Relaxed structures from a DFT study of these cases, among others:
- a bilayer of H-WSTe (S-W-Te from the bottom) on MoSe2 in AbA BcB stacking; sites lettered from the bottom, anions in capitals, strained to a common lattice
- a bilayer of H-WSTe (S-W-Te from the bottom) on MoSe2 in AbA CaC stacking; sites lettered from the bottom, anions in capitals, strained to a common lattice
- a bilayer of H-WSTe (S-W-Te from the bottom) on MoSe2 midway between AbA BcB and AbA CaC stacking; sites lettered from the bottom, anions in capitals, strained to a common lattice
- a bilayer of H-WSTe (S-W-Te from the bottom) on MoSe2 in AbA AbA stacking; sites lettered from the bottom, anions in capitals, strained to a common lattice
- a bilayer of H-WSTe (S-W-Te from the bottom) on MoSe2 sliding from AbA BcB to AbA CaC stacking; sites lettered from the bottom, anions in capitals, strained to a common lattice
- a bilayer of H-WSTe (S-W-Te from the bottom) on MoSe2 with its upper layer shifted 1/6 of the cell's long diagonal from AbA AbA stacking; sites lettered from the bottom, anions in capitals, strained to a common lattice
- a bilayer of H-WSTe (S-W-Te from the bottom) on MoSe2 with its upper layer shifted 5/12 of the cell's long diagonal from AbA AbA stacking; sites lettered from the bottom, anions in capitals, strained to a common lattice
- a bilayer of H-WSTe (S-W-Te from the bottom) on MoSe2 with its upper layer shifted 7/12 of the cell's long diagonal from AbA AbA stacking; sites lettered from the bottom, anions in capitals, strained to a common lattice

They can include metastable forms, forms that only their symmetry keeps from distorting, and reference structures, such as a clean host or a free molecule. Many lattices were held, and may come from another functional.

A free-standing sheet (1 Mo, 1 S, 2 Se, 1 Te and 1 W atoms), relaxed in r2SCAN+rVV10:
6
Lattice="2.8804 -1.663 0 2.8804 1.663 0 0 0 24" pbc="T T F"
Se 0 0 6.764
Mo 1.92 0 8.417
Se 0 0 10.07
S 0 0 13.845
W 1.92 0 15.33
Te 0 0 17.236

A free-standing sheet (1 Mo, 1 S, 2 Se, 1 Te and 1 W atoms), relaxed in r2SCAN+rVV10 with the layers' lateral shift held:
6
Lattice="2.8804 -1.663 0 2.8804 1.663 0 0 0 24" pbc="T T F"
Se 0.003 0 6.897
Mo 1.921 0 8.55
Se 5.757 0 10.204
S 0.963 0 13.711
W 2.88 0 15.197
Te 0.957 0 17.102

A free-standing sheet (1 Mo, 1 S, 2 Se, 1 Te and 1 W atoms), relaxed in r2SCAN+rVV10:
6
Lattice="2.8804 -1.663 0 2.8804 1.663 0 0 0 24" pbc="T T F"
Se 0 0 7.092
Mo 1.92 0 8.744
Se 0 0 10.397
S 1.92 0 13.517
W 3.84 0 15.003
Te 1.92 0 16.908

A free-standing sheet (1 Mo, 1 S, 2 Se, 1 Te and 1 W atoms), relaxed in r2SCAN+rVV10 with the layers' lateral shift held:
6
Lattice="2.8804 -1.663 0 2.8804 1.663 0 0 0 24" pbc="T T F"
Se 5.759 0 7.055
Mo 1.92 0 8.707
Se 0.002 0 10.361
S 2.399 0 13.554
W 4.321 0 15.04
Te 2.402 0 16.945

A free-standing sheet (1 Mo, 1 S, 2 Se, 1 Te and 1 W atoms), relaxed in r2SCAN+rVV10 with the layers' lateral shift held:
6
Lattice="2.8804 -1.663 0 2.8804 1.663 0 0 0 24" pbc="T T F"
Se 0 0 7.027
Mo 1.92 0 8.68
Se 0 0 10.333
S 2.88 0 13.582
W 4.801 0 15.068
Te 2.88 0 16.973

A free-standing sheet (1 Mo, 1 S, 2 Se, 1 Te and 1 W atoms), relaxed in r2SCAN+rVV10 with the layers' lateral shift held:
6
Lattice="2.8804 -1.663 0 2.8804 1.663 0 0 0 24" pbc="T T F"
Se 0.001 0 7.045
Mo 1.921 0 8.698
Se 5.759 0 10.35
S 3.362 0 13.564
W 5.281 0 15.05
Te 3.359 0 16.955

A free-standing sheet (1 Mo, 1 S, 2 Se, 1 Te and 1 W atoms), relaxed in r2SCAN+rVV10:
6
Lattice="2.8804 -1.663 0 2.8804 1.663 0 0 0 24" pbc="T T F"
Se 0 0 7.07
Mo 1.92 0 8.724
Se 0 0 10.376
S 3.84 0 13.538
W 0 0 15.025
Te 3.84 0 16.929

A free-standing sheet (1 Mo, 1 S, 2 Se, 1 Te and 1 W atoms), relaxed in r2SCAN+rVV10 with the layers' lateral shift held:
6
Lattice="2.8804 -1.663 0 2.8804 1.663 0 0 0 24" pbc="T T F"
Se 5.758 0 6.895
Mo 1.92 0 8.548
Se 0.003 0 10.201
S 4.797 0 13.714
W 0.96 0 15.2
Te 4.804 0 17.105

A free-standing sheet (1 Mo, 1 S, 2 Se, 1 Te and 1 W atoms), relaxed in rev-vdW-DF2:
6
Lattice="2.8753 -1.6601 0 2.8753 1.6601 0 0 0 24" pbc="T T F"
Se 0 0 6.772
Mo 1.917 0 8.441
Se 0 0 10.111
S 0 0 13.803
W 1.917 0 15.303
Te 0 0 17.228

A free-standing sheet (1 Mo, 1 S, 2 Se, 1 Te and 1 W atoms), relaxed in rev-vdW-DF2 with the layers' lateral shift held:
6
Lattice="2.8753 -1.6601 0 2.8753 1.6601 0 0 0 24" pbc="T T F"
Se 0.003 0 6.903
Mo 1.917 0 8.572
Se 5.747 0 10.242
S 0.962 0 13.672
W 2.875 0 15.172
Te 0.955 0 17.097

A free-standing sheet (1 Mo, 1 S, 2 Se, 1 Te and 1 W atoms), relaxed in rev-vdW-DF2:
6
Lattice="2.8753 -1.6601 0 2.8753 1.6601 0 0 0 24" pbc="T T F"
Se 0 0 7.107
Mo 1.917 0 8.775
Se 0 0 10.446
S 1.917 0 13.468
W 3.834 0 14.968
Te 1.917 0 16.894

A free-standing sheet (1 Mo, 1 S, 2 Se, 1 Te and 1 W atoms), relaxed in rev-vdW-DF2 with the layers' lateral shift held:
6
Lattice="2.8753 -1.6601 0 2.8753 1.6601 0 0 0 24" pbc="T T F"
Se 5.749 0 7.067
Mo 1.917 0 8.736
Se 0.002 0 10.406
S 2.395 0 13.508
W 4.313 0 15.008
Te 2.398 0 16.933

A free-standing sheet (1 Mo, 1 S, 2 Se, 1 Te and 1 W atoms), relaxed in rev-vdW-DF2 with the layers' lateral shift held:
6
Lattice="2.8753 -1.6601 0 2.8753 1.6601 0 0 0 24" pbc="T T F"
Se 5.75 0 7.035
Mo 1.917 0 8.704
Se 0 0 10.375
S 2.876 0 13.539
W 4.792 0 15.04
Te 2.875 0 16.965

A free-standing sheet (1 Mo, 1 S, 2 Se, 1 Te and 1 W atoms), relaxed in rev-vdW-DF2 with the layers' lateral shift held:
6
Lattice="2.8753 -1.6601 0 2.8753 1.6601 0 0 0 24" pbc="T T F"
Se 0.001 0 7.052
Mo 1.917 0 8.722
Se 5.749 0 10.392
S 3.356 0 13.522
W 5.271 0 15.023
Te 3.353 0 16.947

A free-standing sheet (1 Mo, 1 S, 2 Se, 1 Te and 1 W atoms), relaxed in rev-vdW-DF2:
6
Lattice="2.8753 -1.6601 0 2.8753 1.6601 0 0 0 24" pbc="T T F"
Se 0 0 7.081
Mo 1.917 0 8.751
Se 0 0 10.42
S 3.834 0 13.493
W 0 0 14.994
Te 3.834 0 16.918

A free-standing sheet (1 Mo, 1 S, 2 Se, 1 Te and 1 W atoms), relaxed in rev-vdW-DF2 with the layers' lateral shift held:
6
Lattice="2.8753 -1.6601 0 2.8753 1.6601 0 0 0 24" pbc="T T F"
Se 5.748 0 6.899
Mo 1.916 0 8.568
Se 0.003 0 10.239
S 4.789 0 13.675
W 0.958 0 15.175
Te 4.796 0 17.1

A free-standing sheet (1 Mo, 1 S, 2 Se, 1 Te and 1 W atoms), relaxed in optB86b-vdW:
6
Lattice="2.8729 -1.6587 0 2.8729 1.6587 0 0 0 24" pbc="T T F"
Se 0 0 6.767
Mo 1.915 0 8.437
Se 0 0 10.108
S 0 0 13.806
W 1.915 0 15.307
Te 0 0 17.233

A free-standing sheet (1 Mo, 1 S, 2 Se, 1 Te and 1 W atoms), relaxed in optB86b-vdW with the layers' lateral shift held:
6
Lattice="2.8729 -1.6587 0 2.8729 1.6587 0 0 0 24" pbc="T T F"
Se 0.003 0 6.896
Mo 1.916 0 8.565
Se 5.742 0 10.237
S 0.961 0 13.677
W 2.873 0 15.178
Te 0.954 0 17.104

A free-standing sheet (1 Mo, 1 S, 2 Se, 1 Te and 1 W atoms), relaxed in optB86b-vdW:
6
Lattice="2.8729 -1.6587 0 2.8729 1.6587 0 0 0 24" pbc="T T F"
Se 0 0 7.096
Mo 1.915 0 8.766
Se 0 0 10.437
S 1.915 0 13.477
W 3.83 0 14.978
Te 1.915 0 16.904

A free-standing sheet (1 Mo, 1 S, 2 Se, 1 Te and 1 W atoms), relaxed in optB86b-vdW with the layers' lateral shift held:
6
Lattice="2.8729 -1.6587 0 2.8729 1.6587 0 0 0 24" pbc="T T F"
Se 5.744 0 7.058
Mo 1.915 0 8.727
Se 0.002 0 10.398
S 2.393 0 13.515
W 4.309 0 15.016
Te 2.395 0 16.942

A free-standing sheet (1 Mo, 1 S, 2 Se, 1 Te and 1 W atoms), relaxed in optB86b-vdW with the layers' lateral shift held:
6
Lattice="2.8729 -1.6587 0 2.8729 1.6587 0 0 0 24" pbc="T T F"
Se 5.745 0 7.026
Mo 1.915 0 8.696
Se 0 0 10.367
S 2.873 0 13.546
W 4.788 0 15.048
Te 2.873 0 16.974

A free-standing sheet (1 Mo, 1 S, 2 Se, 1 Te and 1 W atoms), relaxed in optB86b-vdW with the layers' lateral shift held:
6
Lattice="2.8729 -1.6587 0 2.8729 1.6587 0 0 0 24" pbc="T T F"
Se 0.001 0 7.044
Mo 1.916 0 8.714
Se 5.744 0 10.384
S 3.353 0 13.529
W 5.267 0 15.03
Te 3.35 0 16.956

A free-standing sheet (1 Mo, 1 S, 2 Se, 1 Te and 1 W atoms), relaxed in optB86b-vdW:
6
Lattice="2.8729 -1.6587 0 2.8729 1.6587 0 0 0 24" pbc="T T F"
Se 0 0 7.072
Mo 1.915 0 8.742
Se 0 0 10.412
S 3.83 0 13.5
W 0 0 15.003
Te 3.83 0 16.928

A free-standing sheet (1 Mo, 1 S, 2 Se, 1 Te and 1 W atoms), relaxed in optB86b-vdW with the layers' lateral shift held:
6
Lattice="2.8729 -1.6587 0 2.8729 1.6587 0 0 0 24" pbc="T T F"
Se 5.743 0 6.893
Mo 1.915 0 8.562
Se 0.003 0 10.233
S 4.785 0 13.68
W 0.958 0 15.181
Te 4.791 0 17.107

A free-standing sheet (1 Mo, 1 S, 2 Se, 1 Te and 1 W atoms), relaxed in LDA:
6
Lattice="2.8336 -1.636 0 2.8336 1.636 0 0 0 24" pbc="T T F"
Se 0 0 6.798
Mo 1.889 0 8.449
Se 0 0 10.103
S 0 0 13.803
W 1.889 0 15.289
Te 0 0 17.202

A free-standing sheet (1 Mo, 1 S, 2 Se, 1 Te and 1 W atoms), relaxed in LDA with the layers' lateral shift held:
6
Lattice="2.8336 -1.636 0 2.8336 1.636 0 0 0 24" pbc="T T F"
Se 0.003 0 6.952
Mo 1.889 0 8.603
Se 5.664 0 10.257
S 0.947 0 13.649
W 2.834 0 15.135
Te 0.942 0 17.048

A free-standing sheet (1 Mo, 1 S, 2 Se, 1 Te and 1 W atoms), relaxed in LDA:
6
Lattice="2.8336 -1.636 0 2.8336 1.636 0 0 0 24" pbc="T T F"
Se 0 0 7.2
Mo 1.889 0 8.851
Se 0 0 10.505
S 1.889 0 13.4
W 3.778 0 14.887
Te 1.889 0 16.801

A free-standing sheet (1 Mo, 1 S, 2 Se, 1 Te and 1 W atoms), relaxed in LDA with the layers' lateral shift held:
6
Lattice="2.8336 -1.636 0 2.8336 1.636 0 0 0 24" pbc="T T F"
Se 5.665 0 7.156
Mo 1.889 0 8.807
Se 0.002 0 10.461
S 2.36 0 13.445
W 4.25 0 14.932
Te 2.363 0 16.845

A free-standing sheet (1 Mo, 1 S, 2 Se, 1 Te and 1 W atoms), relaxed in LDA with the layers' lateral shift held:
6
Lattice="2.8336 -1.636 0 2.8336 1.636 0 0 0 24" pbc="T T F"
Se 5.666 0 7.114
Mo 1.889 0 8.765
Se 0.001 0 10.418
S 2.834 0 13.487
W 4.723 0 14.974
Te 2.833 0 16.886

A free-standing sheet (1 Mo, 1 S, 2 Se, 1 Te and 1 W atoms), relaxed in LDA with the layers' lateral shift held:
6
Lattice="2.8336 -1.636 0 2.8336 1.636 0 0 0 24" pbc="T T F"
Se 0.001 0 7.135
Mo 1.889 0 8.787
Se 5.666 0 10.44
S 3.308 0 13.465
W 5.195 0 14.952
Te 3.304 0 16.865

A free-standing sheet (1 Mo, 1 S, 2 Se, 1 Te and 1 W atoms), relaxed in LDA:
6
Lattice="2.8336 -1.636 0 2.8336 1.636 0 0 0 24" pbc="T T F"
Se 0 0 7.169
Mo 1.889 0 8.821
Se 0 0 10.473
S 3.778 0 13.431
W 0 0 14.919
Te 3.778 0 16.831

A free-standing sheet (1 Mo, 1 S, 2 Se, 1 Te and 1 W atoms), relaxed in LDA with the layers' lateral shift held:
6
Lattice="2.8336 -1.636 0 2.8336 1.636 0 0 0 24" pbc="T T F"
Se 5.665 0 6.948
Mo 1.889 0 8.599
Se 0.003 0 10.252
S 4.72 0 13.653
W 0.944 0 15.139
Te 4.726 0 17.052

A free-standing sheet (1 Mo, 1 S, 2 Se, 1 Te and 1 W atoms), relaxed in r2SCAN+rVV10 with the layers' lateral shift held:
6
Lattice="2.8804 -1.663 0 2.8804 1.663 0 0 0 24" pbc="T T F"
Se 2.88 1.659 6.972
Mo 1.92 -0.001 8.625
Se 2.88 -1.659 10.278
S 2.88 0.412 13.637
W 4.801 0.416 15.123
Te 2.88 0.419 17.028
